Relaxed point defects in SrSnBe4O7 (F-43m)

Each is one defect in a periodic cell, named by the atoms that it adds and removes. Nearby atoms may have rearranged, and its site needn't be the most stable one. Unless it was free, the lattice is the bulk crystal's, which may come from another functional.

One O vacancy (Be32O55Sn8Sr8), relaxed in r2SCAN+rVV10:
103
Lattice="-7.8003 7.8003 0 7.8003 0 7.8003 0 7.8003 -7.8003" pbc="T T T"
Sr -1.886 9.684 -5.917
O -3.914 11.707 -5.766
Sr -5.87 13.604 -5.804
O -0.012 7.809 -5.708
Be -0.969 6.825 -4.868
Be -4.868 10.72 -4.881
Be -2.935 12.671 -4.871
Be 0.948 8.764 -4.838
O 0.006 5.935 -3.885
O -1.877 7.776 -3.862
O 1.863 7.816 -3.862
Sn 3.896 7.798 -3.882
O -0.017 9.664 -3.877
O -3.914 9.835 -3.893
O -5.761 11.7 -3.9
O -2.056 11.7 -3.9
Sn -0.025 11.7 -3.9
O -3.914 13.566 -3.907
Be 0.976 6.829 -2.909
Be -0.994 8.772 -2.912
Be -2.935 10.729 -2.929
Be -4.868 12.681 -2.919
Sr -1.922 5.833 -1.968
O -0.013 7.797 -2.03
Sr -5.87 9.797 -1.997
O -3.914 11.693 -2.034
O 0.006 3.915 -1.866
O 1.959 5.859 -1.942
O -1.986 9.736 -1.935
Sr 1.951 9.744 -1.944
O -0.017 11.678 -1.864
Sr -1.886 13.717 -1.884
O -3.987 7.805 -1.846
O 3.939 7.797 -1.848
Be -4.837 6.702 -1.099
Be -0.969 2.932 -0.975
Be 0.976 4.891 -0.971
Be 2.952 6.834 -0.966
Be -2.972 8.764 -0.964
Be 4.956 8.751 -0.951
Be -0.994 10.713 -0.971
Be 0.948 12.638 -0.964
O -0.012 2.092 0.008
O -1.877 3.938 -0.024
O 1.863 3.938 0.016
Sn 3.896 3.919 -0.002
O -0.013 5.771 -0.004
O -3.987 5.954 0.005
O 3.939 5.952 -0.004
Sn -7.459 7.8 0
O -2.076 7.8 0
Sn -0.011 7.8 0
O 2.042 7.8 0
O 5.89 7.8 0
O -3.987 9.647 -0.005
O 3.939 9.648 0.004
O -0.013 9.83 0.004
O -1.877 11.662 0.024
O 1.863 11.663 -0.016
Sn 3.896 11.682 0.002
O -0.012 13.508 -0.008
Be 0.948 2.962 0.964
Be -0.994 4.888 0.971
Be -2.972 6.836 0.964
Be 4.956 6.85 0.951
Be 2.952 8.767 0.966
Be 0.976 10.71 0.971
Be -0.969 12.668 0.975
Be -4.837 8.899 1.099
O -3.987 7.795 1.846
O 3.939 7.804 1.848
O -0.017 3.923 1.864
O -1.986 5.865 1.935
Sr 1.951 5.856 1.944
O 1.959 9.742 1.942
O 0.006 11.685 1.866
O 1.932 1.973 1.973
O 3.896 3.898 2.04
O 5.863 5.839 1.962
O -0.013 7.804 2.03
Sr -1.922 9.768 1.968
Be 2.92 2.945 2.945
Be 4.877 4.879 2.921
Be -0.994 6.829 2.912
Be 0.976 8.771 2.909
O 3.896 2.04 3.898
O 2.023 3.9 3.9
O 5.759 3.9 3.9
Sn 7.797 3.9 3.9
O 3.896 5.761 3.903
O -0.017 5.936 3.877
O -1.877 7.824 3.862
O 1.863 7.784 3.862
Sn 3.896 7.803 3.882
O 0.006 9.666 3.885
Be 0.948 6.836 4.838
Be 4.877 2.921 4.879
Be 2.92 4.855 4.855
Be -0.969 8.775 4.868
O -0.012 7.792 5.708
O 5.863 1.962 5.839
O 3.896 3.903 5.761
O 1.932 5.827 5.827
